Relaxed structures: In0.3125Al0.625Ga0.0625P/In0.125Al0.875As on In0.375Ga0.625P(001)

Each layer is strained to the substrate's lattice, and an alloy is one quasirandom cell.

Bulk In0.3125Al0.625Ga0.0625P, strained in its (001) plane (In0.3125Al0.625Ga0.0625P), relaxed in r2SCAN+rVV10:
{"group": "Pm", "cell": {"a": 7.925, "b": 7.925, "c": 11.138, "beta": 90.0}, "sites": [["Al", "1a", 0.5037, 0, 0.067], ["Al", "1a", 0.5045, 0, 0.5577], ["Al", "1a", 0.9962, 0, 0.5578], ["Al", "1b", 0.5045, 0.5, 0.5582], ["Al", "2c", 0.2521, 0.2482, 0.3142], ["Al", "2c", 0.7483, 0.2484, 0.8108], ["Al", "2c", 0.7484, 0.2482, 0.3148], ["Ga", "1b", 0.9956, 0.5, 0.0674], ["In", "1a", 0.9963, 0, 0.0672], ["In", "1b", 0.5032, 0.5, 0.0673], ["In", "1b", 0.9944, 0.5, 0.5574], ["In", "2c", 0.2515, 0.2475, 0.8107], ["P", "1a", 0.2491, 0, 0.6692], ["P", "1a", 0.2636, 0, 0.1933], ["P", "1a", 0.736, 0, 0.1976], ["P", "1a", 0.7519, 0, 0.6854], ["P", "1b", 0.2378, 0.5, 0.1954], ["P", "1b", 0.2628, 0.5, 0.677], ["P", "1b", 0.7358, 0.5, 0.6931], ["P", "1b", 0.7618, 0.5, 0.1997], ["P", "2c", 0.5019, 0.2516, 0.4371], ["P", "2c", 0.5125, 0.2362, 0.9397], ["P", "2c", 0.9877, 0.2623, 0.938], ["P", "2c", 0.9989, 0.2361, 0.4294]]}

A superlattice of the two layers (35 Al, 24 As, 2 Ga, 11 In and 24 P atoms), relaxed in r2SCAN:
96
Lattice="7.9253 0 0 0 7.9253 0 0 0 34.1868" pbc="T T T"
In 0.026 7.899 0.743
Al 3.941 7.898 0.73
Ga 0.03 3.986 0.783
In 3.945 3.987 0.795
P 5.835 7.919 2.136
P 6.048 3.967 2.195
P 2.098 7.903 2.206
P 1.888 3.981 2.264
Al 2.001 1.959 3.53
Al 5.934 1.959 3.473
Al 5.934 5.964 3.486
Al 2.001 5.963 3.566
P 7.903 1.867 4.783
P 7.897 6.056 4.8
P 3.997 1.992 4.868
P 4.002 5.932 4.885
Al 4.009 0.003 6.218
Al 7.886 0.003 6.219
Al 4.008 3.959 6.225
In 7.872 3.958 6.218
P 1.975 0.001 7.448
P 2.086 3.961 7.545
P 5.96 0.002 7.641
P 5.829 3.961 7.738
In 1.993 1.954 9.036
Al 5.928 1.961 9.035
In 1.993 5.971 9.035
Al 5.928 5.964 9.036
P 7.821 2.072 10.447
P 4.066 1.848 10.471
P 7.822 5.854 10.451
P 4.065 6.077 10.475
In 3.994 3.96 11.843
Al 4.002 0.003 11.932
In 7.882 0.003 11.901
Ga 7.876 3.96 11.879
P 1.897 3.955 13.25
P 2.07 0.009 13.309
P 6.013 3.96 13.347
P 5.849 0.003 13.409
Al 1.99 2.004 14.621
Al 1.99 5.922 14.586
Al 5.929 2.004 14.687
Al 5.928 5.922 14.677
P 0.016 2.064 15.944
P 0.031 5.863 15.908
P 3.94 2.005 16.023
P 3.923 5.92 15.988
Al 0.031 3.98 17.334
Al 3.928 7.91 17.329
Al 3.931 3.978 17.37
In 0.035 7.912 17.379
As 5.954 4.065 18.726
As 1.971 3.964 18.844
As 5.832 7.826 18.815
As 2.095 0.002 18.933
Al 1.994 2.002 20.316
In 5.931 2.006 20.293
Al 1.994 5.926 20.316
Al 5.93 5.923 20.297
As 7.919 5.944 21.738
As 0.09 1.981 21.825
As 3.87 1.99 21.846
As 3.968 5.93 21.758
Al 0.011 3.98 23.214
Al 3.953 3.979 23.215
Al 0.01 7.907 23.214
Al 3.952 7.905 23.215
As 1.994 3.975 24.644
As 5.932 3.964 24.628
As 5.943 7.924 24.645
As 1.981 7.914 24.661
Al 2 1.993 26.074
Al 5.925 1.992 26.076
Al 1.998 5.934 26.075
Al 5.923 5.933 26.075
As 0.007 5.843 27.442
As 0.002 2.083 27.46
As 3.95 5.956 27.534
As 3.961 1.971 27.553
Al 0.019 3.975 28.987
Al 3.949 3.975 28.965
In 0.021 7.915 28.973
Al 3.943 7.914 29.008
As 1.998 3.963 30.449
As 5.935 4.059 30.365
As 5.863 7.83 30.477
As 2.061 0.006 30.561
Al 1.996 2.014 31.942
Al 1.996 5.917 31.937
Al 5.934 5.911 31.944
In 5.933 2.014 31.954
As 0.007 5.835 33.357
As 3.962 6.011 33.373
As 3.857 1.909 33.474
As 0.106 2.089 33.456
